Relaxed structures from a DFT study of an ordered monolayer of the carboxylic acid C12H24O2 (R-COOH → RCOO* + ½ H2, R = undecyl) on bare Co(0001)

They can include metastable forms, forms that only their symmetry keeps from distorting, and reference structures, such as a clean host or a free molecule. Many lattices were held, and may come from another functional. Learned potentials proposed many of the starting structures, and made any amorphous part.

A slab (24 C, 28 Co, 46 H and 4 O atoms, net moment 45.8 μB), relaxed in rev-vdW-DF2 with the first 14 atoms held:
102
Lattice="-8.6217 -2.1333 0 0 -4.2666 0 0 0 42" pbc="T T F"
Co -6.158 -4.978 1
Co -3.695 -4.978 1
Co -7.39 -2.844 1
Co -4.927 -2.844 1
Co -2.463 -2.844 1
Co 0 -2.844 1
Co -1.232 -0.711 1
Co -7.39 -5.689 3.001
Co -6.158 -3.556 3.001
Co -3.695 -3.555 3.001
Co -1.232 -3.555 3.001
Co -4.927 -1.422 3.001
Co -2.463 -1.422 3.001
Co 0 -1.422 3.001
Co -6.177 -4.982 5.003
Co -3.661 -4.967 5.033
Co -4.921 -2.852 4.997
Co -2.469 -2.825 5.033
Co -8.601 -4.968 5.061
Co -7.413 -2.835 5.055
Co -1.227 -0.73 5.056
Co -6.155 -3.56 6.911
Co -1.242 -3.554 6.914
Co -4.936 -1.422 6.865
Co -7.35 -5.701 7.036
Co -3.727 -3.539 6.968
Co -2.486 -1.405 7.078
Co -0.005 -1.439 7.071
O -4.288 -3.793 8.828
O -7.249 -5.645 9.016
O -0.071 -1.773 9.015
O -2.831 -1.241 9.05
C -3.732 -4.736 9.507
C -8.108 -4.888 9.587
H -0.803 -3.818 10.788
H -5.007 -1.526 10.765
C -4.281 -4.965 10.89
C -8.591 -5.242 10.979
H -4.863 -4.075 11.181
H -7.103 -2.479 11.445
H -0.421 -2.207 11.421
H -2.638 -1.904 11.596
C -7.593 -5.886 11.941
C -3.258 -1.066 11.959
H -2.574 -4.479 12.127
H -6.795 -5.162 12.182
H -0.394 -0.724 13.007
H -4.593 -2.322 13.093
C -8.273 -2.071 13.238
C -3.942 -1.444 13.27
H -4.62 -4.891 13.582
H -0.233 -3.357 13.654
H -6.686 -3.396 13.9
H -2.266 -2.539 14.084
C -7.313 -2.581 14.315
C -2.976 -1.754 14.41
H -6.614 -1.77 14.593
H -2.365 -0.858 14.632
H -0.052 -1.81 15.31
H -4.288 -3.119 15.449
C -8.026 -3.085 15.573
C -3.687 -2.218 15.679
H -0.087 -0.162 15.944
H -4.414 -1.443 15.996
H -6.364 -4.255 16.323
H -1.989 -3.271 16.502
C -7.076 -3.493 16.7
C -2.739 -2.525 16.835
H -6.459 -2.621 16.991
H -2.166 -1.614 17.095
H -8.374 -4.94 17.656
H -4.023 -3.965 17.809
C -7.789 -4.044 17.936
C -3.452 -3.054 18.077
H -8.529 -3.299 18.292
H -4.206 -2.313 18.41
H -6.086 -5.125 18.72
H -1.741 -4.094 18.89
C -6.838 -4.395 19.081
C -2.507 -3.371 19.234
H -6.266 -3.492 19.371
H -1.952 -2.456 19.517
H -8.1 -5.878 20.032
H -3.777 -4.85 20.171
C -7.539 -4.967 20.315
C -3.218 -3.939 20.461
H -8.298 -4.244 20.673
H -3.982 -3.215 20.808
H -5.819 -1.748 21.093
H -1.515 -0.728 21.266
C -6.577 -5.296 21.458
C -2.275 -4.27 21.617
H -6.017 -4.384 21.735
H -1.714 -3.361 21.902
H -7.815 -2.528 22.455
H -3.547 -1.489 22.589
C -7.268 -5.868 22.695
C -2.994 -4.835 22.842
H -7.998 -5.152 23.109
H -3.723 -4.111 23.243
H -6.543 -1.834 23.49
H -2.286 -0.813 23.65

A slab (24 C, 28 Co, 46 H and 4 O atoms, net moment 45.9 μB), relaxed in rev-vdW-DF2 with the first 14 atoms held:
102
Lattice="-8.6217 -2.1333 0 0 -4.2666 0 0 0 42" pbc="T T F"
Co -6.158 -4.978 1
Co -3.695 -4.978 1
Co -7.39 -2.844 1
Co -4.927 -2.844 1
Co -2.463 -2.844 1
Co 0 -2.844 1
Co -1.232 -0.711 1
Co -7.39 -5.689 3.001
Co -6.158 -3.556 3.001
Co -3.695 -3.555 3.001
Co -1.232 -3.555 3.001
Co -4.927 -1.422 3.001
Co -2.463 -1.422 3.001
Co 0 -1.422 3.001
Co -8.6 -4.964 5.039
Co -6.176 -4.967 5.027
Co -3.671 -4.981 5.014
Co -4.941 -2.857 5.007
Co -2.46 -2.825 5.024
Co -7.395 -2.843 5.077
Co -1.229 -0.729 5.052
Co -3.676 -3.561 6.922
Co -1.233 -3.564 6.903
Co -4.903 -1.419 6.878
Co -7.375 -5.67 7.024
Co -6.101 -3.545 7.011
Co -2.489 -1.43 7.057
Co -0.019 -1.408 7.052
O -7.077 -5.692 8.946
O -5.634 -3.165 8.918
O -2.46 -1.757 9.028
O -0.236 -1.377 9.015
C -6.188 -2.159 9.491
C -1.306 -1.759 9.591
H -4.936 -5.184 10.554
H -0.555 -3.264 10.807
C -5.686 -1.685 10.829
C -1.164 -2.356 10.977
H -6.509 -5.4 11.313
H -4.267 -3.253 11.25
H -2.155 -2.673 11.336
H -8.196 -3.136 11.538
C -5.05 -2.685 11.783
C -0.455 -1.473 12.013
H -5.799 -3.42 12.126
H -1.13 -0.654 12.321
H -3.678 -1.248 12.624
H -7.897 -5.159 12.943
C -4.454 -1.952 12.984
C -0.009 -2.257 13.251
H -5.237 -1.316 13.443
H -3.074 -3.496 13.623
H -0.868 -2.816 13.669
H -7.212 -2.894 13.92
C -3.858 -2.85 14.065
C -8.016 -3.521 14.352
H -4.635 -3.54 14.446
H -0.157 -0.68 14.731
H -2.498 -1.358 14.836
H -6.666 -5.016 15.138
C -3.267 -2.052 15.226
C -7.445 -4.328 15.52
H -4.057 -1.407 15.658
H -8.236 -4.978 15.941
H -1.868 -3.557 15.908
H -6.083 -2.793 16.216
C -2.659 -2.909 16.335
C -6.85 -3.47 16.638
H -3.428 -3.599 16.732
H -7.638 -2.809 17.051
H -1.312 -1.39 17.076
H -5.441 -4.943 17.361
C -2.075 -2.082 17.479
C -6.232 -4.287 17.774
H -2.869 -1.437 17.903
H -6.996 -4.968 18.193
H -0.664 -3.568 18.175
H -4.875 -2.756 18.484
C -1.458 -2.921 18.597
C -5.643 -3.436 18.899
H -2.223 -3.611 19.001
H -6.434 -2.778 19.31
H -0.109 -1.397 19.335
H -4.241 -4.915 19.631
C -0.876 -2.086 19.738
C -5.034 -4.256 20.037
H -1.669 -1.439 20.158
H -8.094 -5.705 20.429
H -5.803 -4.934 20.452
H -3.665 -2.744 20.747
C -0.265 -2.929 20.856
H -1.033 -3.621 21.247
C -4.452 -3.4 21.162
H -5.237 -2.722 21.543
H -7.53 -3.548 21.659
H -3.09 -4.901 21.982
C -8.312 -4.241 22.01
C -3.882 -4.213 22.324
H -0.473 -1.503 22.498
H -7.864 -4.89 22.78
H -4.664 -4.824 22.804
H -3.447 -3.558 23.095

A slab (24 C, 28 Co, 46 H and 4 O atoms, net moment 45.8 μB), relaxed in rev-vdW-DF2 with the first 14 atoms held:
102
Lattice="-8.6217 -2.1333 0 0 -4.2666 0 0 0 42" pbc="T T F"
Co -6.158 -4.978 1
Co -3.695 -4.978 1
Co -7.39 -2.844 1
Co -4.927 -2.844 1
Co -2.463 -2.844 1
Co 0 -2.844 1
Co -1.232 -0.711 1
Co -7.39 -5.689 3.001
Co -6.158 -3.556 3.001
Co -3.695 -3.555 3.001
Co -1.232 -3.555 3.001
Co -4.927 -1.422 3.001
Co -2.463 -1.422 3.001
Co 0 -1.422 3.001
Co -8.603 -4.985 4.999
Co -6.166 -4.965 5.049
Co -3.673 -4.968 5.049
Co -4.923 -2.86 5.038
Co -7.358 -2.831 5.035
Co -2.484 -2.828 5.039
Co -1.241 -0.721 5.006
Co -1.215 -3.547 6.88
Co -4.917 -1.424 6.912
Co -0.001 -1.417 6.887
Co -7.42 -5.685 7.006
Co -6.157 -3.554 7.045
Co -3.686 -3.553 7.03
Co -2.418 -1.412 7.041
O -7.687 -5.476 8.943
O -6.271 -3.714 9.005
O -3.51 -3.631 8.964
O -2.03 -1.071 8.992
C -2.628 -4.349 9.546
C -7.003 -4.588 9.568
H -1.453 -3.113 10.709
C -2.225 -3.877 10.921
C -7.051 -4.618 11.073
H -5.5 -1.873 11.192
H -3.082 -3.319 11.334
H -7.913 -5.234 11.372
H -7.209 -3.59 11.445
H -4.935 -4.494 11.532
H -0.82 -1.142 11.5
C -5.771 -5.195 11.701
C -1.693 -0.622 11.928
H -2.456 -1.394 12.124
H -0.565 -3.414 13.036
C -5.991 -5.433 13.195
C -1.313 -4.201 13.24
H -6.817 -1.895 13.318
H -4.372 -2.578 13.486
H -2.199 -3.661 13.632
H -6.351 -4.493 13.662
H -3.971 -5.177 13.939
H -8.525 -3.556 13.948
C -4.777 -1.668 13.973
C -0.778 -0.861 14.331
H -1.54 -1.623 14.576
H -8.199 -5.786 15.357
H -5.919 -2.761 15.443
C -5.131 -1.983 15.427
C -0.381 -0.105 15.6
H -3.466 -3.315 15.793
H -5.585 -5.351 15.892
H -1.238 -3.756 15.935
C -3.955 -2.449 16.282
H -3.19 -1.649 16.329
H -7.721 -3.781 16.429
C -8.555 -3.131 16.758
H -0.757 -1.686 17.028
H -5.118 -3.66 17.642
H -7.255 -5.974 17.737
C -4.373 -2.842 17.699
C -8.127 -2.34 17.994
H -2.665 -4.109 18.101
H -4.898 -1.989 18.175
H -0.312 -3.771 18.272
C -3.212 -3.278 18.59
H -2.486 -2.445 18.678
H -6.995 -3.932 18.936
C -7.79 -3.211 19.204
H -0.053 -1.694 19.461
H -4.343 -4.578 19.901
C -3.649 -3.718 19.988
H -6.44 -1.843 20.2
C -7.361 -2.412 20.434
H -1.875 -0.612 20.397
H -4.234 -2.905 20.463
H -8.131 -5.919 20.661
C -2.479 -4.097 20.895
H -1.813 -3.221 21.005
H -6.352 -4.031 21.445
C -7.127 -3.278 21.671
H -8.049 -3.85 21.887
H -3.552 -1.217 22.192
C -2.915 -4.587 22.275
H -5.8 -1.905 22.735
H -3.497 -3.816 22.808
C -6.721 -2.485 22.913
H -2.049 -0.582 22.905
H -7.508 -6.035 23.204
H -6.538 -3.15 23.772

A slab (12 C, 16 Co, 23 H and 2 O atoms, net moment 26.6 μB), relaxed in rev-vdW-DF2 with the first 8 atoms held:
53
Lattice="-4.9267 0 0 0 -4.2666 0 0 0 42" pbc="T T F"
Co -2.463 -2.844 1
Co 0 -2.844 1
Co -3.695 -0.711 1
Co -1.232 -0.711 1
Co -3.695 -3.555 3.001
Co -1.232 -3.555 3.001
Co -2.463 -1.422 3.001
Co 0 -1.422 3.001
Co -2.474 -2.851 5.021
Co -1.217 -0.718 5.018
Co -4.906 -2.828 5.055
Co -3.715 -0.695 5.061
Co -1.226 -3.555 6.916
Co -2.466 -1.427 6.912
Co -0.033 -1.418 7.048
Co -3.662 -3.557 7.061
O -3.526 -3.808 9.028
O -0.112 -1.221 9.007
C -4.26 -0.41 9.614
C -4.152 -0.534 11.12
H -0.949 -1.815 11.285
H -3.376 -1.304 11.297
H -3.755 -3.854 11.524
H -1.261 -0.13 11.725
C -0.521 -0.947 11.818
C -0.309 -1.298 13.292
H -2.068 -2.545 13.436
H -4.496 -2.118 13.366
H -4.787 -0.436 13.825
C -1.594 -1.72 14.004
H -2.317 -0.882 13.986
C -1.378 -2.173 15.449
H -0.667 -3.021 15.464
H -3.173 -3.374 15.556
H -0.892 -1.359 16.022
C -2.671 -2.585 16.152
H -3.369 -1.726 16.165
H -1.781 -3.962 17.565
C -2.466 -3.093 17.579
H -4.287 -4.252 17.657
H -1.955 -2.313 18.177
C -3.771 -3.485 18.268
H -4.449 -2.61 18.288
C -3.594 -4.018 19.69
H -0.503 -0.883 19.73
H -2.927 -0.634 19.675
H -3.076 -3.257 20.308
H -0.653 -3.511 20.368
C -4.916 -0.128 20.356
H -4.104 -1.559 21.791
C -4.752 -0.667 21.776
H -0.795 -0.951 22.215
H -4.294 -4.179 22.436

A slab (12 C, 16 Co, 23 H and 2 O atoms, net moment 26.8 μB), relaxed in rev-vdW-DF2 with the first 8 atoms held:
53
Lattice="2.4633 4.2666 0 -4.9267 0 0 0 0 42" pbc="T T F"
Co -2.463 1.422 1
Co 0 1.422 1
Co -1.232 3.555 1
Co 1.232 3.555 1
Co -3.695 0.711 3.001
Co -1.232 0.711 3.001
Co -2.463 2.844 3.001
Co 0 2.844 3.001
Co -2.449 1.415 5.028
Co -0.011 1.433 5.042
Co -1.222 3.554 5.023
Co 1.217 3.558 5.049
Co -3.68 0.721 6.925
Co -2.452 2.83 6.913
Co -1.204 0.695 7.031
Co -0.015 2.849 7.043
O -0.818 0.275 8.931
O 0.039 2.959 9.016
C 0.964 3.655 9.555
H -4.25 0.228 11.026
H -3.139 2.354 10.982
C 1.315 3.357 10.995
H 0.374 3.232 11.559
C -0.218 0.097 11.661
H -0.709 1.088 11.696
H -1.776 2.937 13.01
H -2.903 0.81 13.13
C -2.27 3.927 13.067
H 1.755 3.775 13.692
C -3.798 0.646 13.762
H 0.631 1.633 13.84
H -0.396 3.47 15.073
C -3.357 0.19 15.153
H -1.527 1.342 15.212
H -4.25 0.024 15.786
C -2.418 1.171 15.849
H -2.917 2.157 15.937
H 0.991 3.986 17.146
C -1.97 0.705 17.234
H -0.135 1.848 17.297
H -2.86 0.536 17.869
C -1.029 1.686 17.93
H -1.525 2.674 18.006
H -0.094 0.247 19.252
C -0.589 1.236 19.323
H 1.248 2.37 19.373
H -1.481 1.081 19.96
C 0.353 2.224 20.007
H -0.14 3.212 20.063
H -3.64 0.804 21.378
C 0.778 1.783 21.407
H -3.458 2.506 21.869
H -0.096 1.68 22.071

A slab (12 C, 16 Co, 23 H and 2 O atoms, net moment 26.6 μB), relaxed in rev-vdW-DF2 with the first 8 atoms held:
53
Lattice="-4.9267 0 0 0 -4.2666 0 0 0 42" pbc="T T F"
Co -2.463 -2.844 1
Co 0 -2.844 1
Co -3.695 -0.711 1
Co -1.232 -0.711 1
Co -3.695 -3.555 3.001
Co -1.232 -3.555 3.001
Co -2.463 -1.422 3.001
Co 0 -1.422 3.001
Co -2.46 -2.859 5.034
Co -3.699 -0.698 5.039
Co -1.229 -0.704 5.019
Co -4.916 -2.846 5.052
Co -2.474 -1.441 6.914
Co -1.214 -3.586 7.001
Co -3.669 -3.529 7.041
Co -0.026 -1.427 6.952
O -0.856 -0.331 8.752
O -3.765 -3.634 9.064
C -4.738 -0.07 9.478
H -1.518 -1.917 10.741
H -3.962 -1.55 10.737
C -4.662 -0.697 10.846
C -1.068 -1.168 11.42
H -1.774 -0.318 11.442
H -4.159 -4.248 11.519
H -2.743 -2.892 12.824
H -0.229 -2.626 12.785
C -0.906 -1.751 12.823
C -2.223 -2.162 13.476
H -2.89 -1.282 13.539
H -0.399 -1.01 13.473
H -1.389 -3.655 14.804
H -3.901 -3.87 14.906
C -2.043 -2.764 14.869
C -3.356 -3.149 15.547
H -1.501 -2.041 15.51
H -4.007 -2.256 15.617
C -3.169 -3.752 16.939
H -2.522 -0.381 16.868
H -0.104 -0.584 16.985
C -4.482 -4.127 17.621
H -2.618 -3.032 17.576
H -0.203 -3.231 17.683
H -3.662 -1.353 18.959
C -4.304 -0.454 19.018
H -1.24 -1.544 19.053
H -1.342 -4.188 19.739
H -3.755 -4 19.655
C -0.699 -0.819 19.691
H -4.818 -2.304 21.071
C -0.523 -1.4 21.093
H -1.49 -1.678 21.542
H -0.039 -0.673 21.765

A slab (12 C, 20 Co, 23 H and 2 O atoms, net moment 32.8 μB), relaxed in rev-vdW-DF2 with the first 10 atoms held:
57
Lattice="-6.1583 -2.1333 0 0 -4.2666 0 0 0 42" pbc="T T F"
Co -3.695 -4.978 1
Co -4.927 -2.844 1
Co -2.463 -2.844 1
Co 0 -2.844 1
Co -1.232 -0.711 1
Co -4.927 -5.689 3.001
Co -3.695 -3.555 3.001
Co -1.232 -3.555 3.001
Co -2.463 -1.422 3.001
Co 0 -1.422 3.001
Co -6.145 -4.988 5.026
Co -2.476 -2.853 5.034
Co -1.234 -0.715 5.007
Co -3.714 -4.964 5.054
Co -4.9 -2.832 5.063
Co -1.24 -3.561 6.932
Co -2.446 -1.421 6.932
Co -0.023 -1.429 6.914
Co -4.957 -5.691 7.037
Co -3.668 -3.556 7.059
O -5.187 -5.977 8.969
O -3.708 -3.42 9.021
C -4.544 -2.634 9.582
H -0.299 -2.123 10.568
H -0.859 -0.459 10.816
C -4.872 -2.849 11.034
C -0.157 -1.224 11.196
H -4.161 -3.579 11.45
H -4.751 -1.895 11.578
H -2.092 -2.901 12.25
H -2.595 -1.239 12.591
C -0.457 -1.55 12.656
C -1.883 -2.031 12.901
H -5.909 -4.461 13.008
H -0.258 -0.658 13.283
H -3.797 -3.736 14.002
C -2.131 -2.405 14.362
H -4.267 -2.071 14.371
H -1.42 -3.204 14.655
C -3.554 -2.872 14.652
H -1.891 -1.538 15.007
H -5.466 -4.557 15.721
C -3.781 -3.263 16.112
H -5.91 -2.897 16.131
H -3.079 -4.075 16.386
C -5.211 -3.716 16.394
H -3.528 -2.408 16.767
H -0.991 -3.258 17.377
C -5.455 -4.142 17.842
H -1.418 -1.608 17.835
H -4.769 -4.973 18.102
C -0.741 -2.447 18.086
H -5.197 -3.309 18.524
C -1.013 -2.915 19.514
H -2.059 -3.242 19.638
H -0.363 -3.764 19.784
H -0.825 -2.109 20.241

A slab (12 C, 20 Co, 23 H and 2 O atoms, net moment 32.9 μB), relaxed in rev-vdW-DF2 with the first 10 atoms held:
57
Lattice="-6.1583 -2.1333 0 0 -4.2666 0 0 0 42" pbc="T T F"
Co -3.695 -4.978 1
Co -4.927 -2.844 1
Co -2.463 -2.844 1
Co 0 -2.844 1
Co -1.232 -0.711 1
Co -4.927 -5.689 3.001
Co -3.695 -3.555 3.001
Co -1.232 -3.555 3.001
Co -2.463 -1.422 3.001
Co 0 -1.422 3.001
Co -3.673 -4.989 5.039
Co -4.914 -2.85 5.009
Co -0.003 -2.856 5.029
Co -2.439 -2.832 5.057
Co -1.249 -0.703 5.067
Co -4.907 -5.695 6.939
Co -6.123 -3.567 6.915
Co -3.697 -3.561 6.94
Co -1.197 -3.564 7.036
Co -2.484 -1.435 7.077
O -0.839 -3.939 8.937
O -2.334 -1.363 9.048
C -1.424 -0.629 9.561
H -5.026 -3.29 10.445
H -5.458 -5.93 10.967
C -0.958 -0.925 10.967
C -5.637 -2.732 11.182
H -1.17 -1.987 11.172
H -1.583 -4.607 11.669
H -3.082 -3.192 12.099
C -5.176 -3.068 12.598
H -3.588 -1.605 12.673
H -5.316 -4.149 12.79
C -3.721 -2.69 12.851
H -5.822 -2.548 13.333
H -1.138 -3.147 13.78
C -3.242 -3.042 14.257
H -1.668 -1.562 14.344
H -3.368 -4.128 14.429
C -1.793 -2.648 14.521
H -3.896 -2.547 15.001
H -5.372 -5.251 15.429
C -1.309 -2.988 15.93
H -5.885 -3.65 15.963
H -1.436 -4.073 16.113
C -6.013 -4.731 16.168
H -1.952 -2.481 16.674
H -3.445 -5.189 16.976
C -5.508 -5.04 17.576
H -3.909 -3.594 17.556
H -5.653 -6.117 17.794
C -4.036 -4.674 17.756
H -6.123 -4.494 18.319
C -3.473 -5.014 19.133
H -2.411 -4.728 19.216
H -3.546 -1.828 19.338
H -4.025 -4.488 19.93

A slab (12 C, 20 Co, 23 H and 2 O atoms, net moment 32.9 μB), relaxed in rev-vdW-DF2 with the first 10 atoms held:
57
Lattice="-6.1583 -2.1333 0 0 -4.2666 0 0 0 42" pbc="T T F"
Co -3.695 -4.978 1
Co -4.927 -2.844 1
Co -2.463 -2.844 1
Co 0 -2.844 1
Co -1.232 -0.711 1
Co -4.927 -5.689 3.001
Co -3.695 -3.555 3.001
Co -1.232 -3.555 3.001
Co -2.463 -1.422 3.001
Co 0 -1.422 3.001
Co -3.674 -4.987 5.038
Co -0.006 -2.855 5.026
Co -4.915 -2.849 5.006
Co -2.439 -2.83 5.058
Co -1.251 -0.701 5.065
Co -4.91 -5.694 6.935
Co -6.127 -3.566 6.912
Co -3.702 -3.557 6.937
Co -1.197 -3.56 7.036
Co -2.486 -1.428 7.079
O -0.89 -3.882 8.953
O -2.368 -1.32 9.052
C -1.494 -0.555 9.581
H -5.148 -3.137 10.586
C -1.099 -0.79 11.022
H -5.62 -5.775 11.061
C -5.792 -2.575 11.292
H -1.315 -1.844 11.261
H -1.764 -4.447 11.666
H -3.262 -2.993 12.265
C -5.367 -2.878 12.726
H -3.791 -1.4 12.805
H -5.503 -3.956 12.936
C -3.918 -2.484 12.998
H -6.032 -2.348 13.436
H -1.345 -2.911 13.955
C -3.455 -2.81 14.416
H -1.885 -1.322 14.499
H -3.577 -3.894 14.603
C -2.008 -2.407 14.686
H -4.118 -2.305 15.145
H -5.592 -4.983 15.624
H -6.119 -3.385 16.15
C -1.535 -2.732 16.102
H -1.658 -3.816 16.293
C -0.086 -2.332 16.355
H -2.19 -2.223 16.836
H -3.678 -4.904 17.206
C -5.754 -4.77 17.77
H -4.165 -3.311 17.776
H -5.893 -5.848 17.985
C -4.287 -4.392 17.974
H -0.226 -2.097 18.505
C -3.749 -4.726 19.363
H -2.695 -4.423 19.472
H -3.811 -1.541 19.565
H -4.328 -4.21 20.148
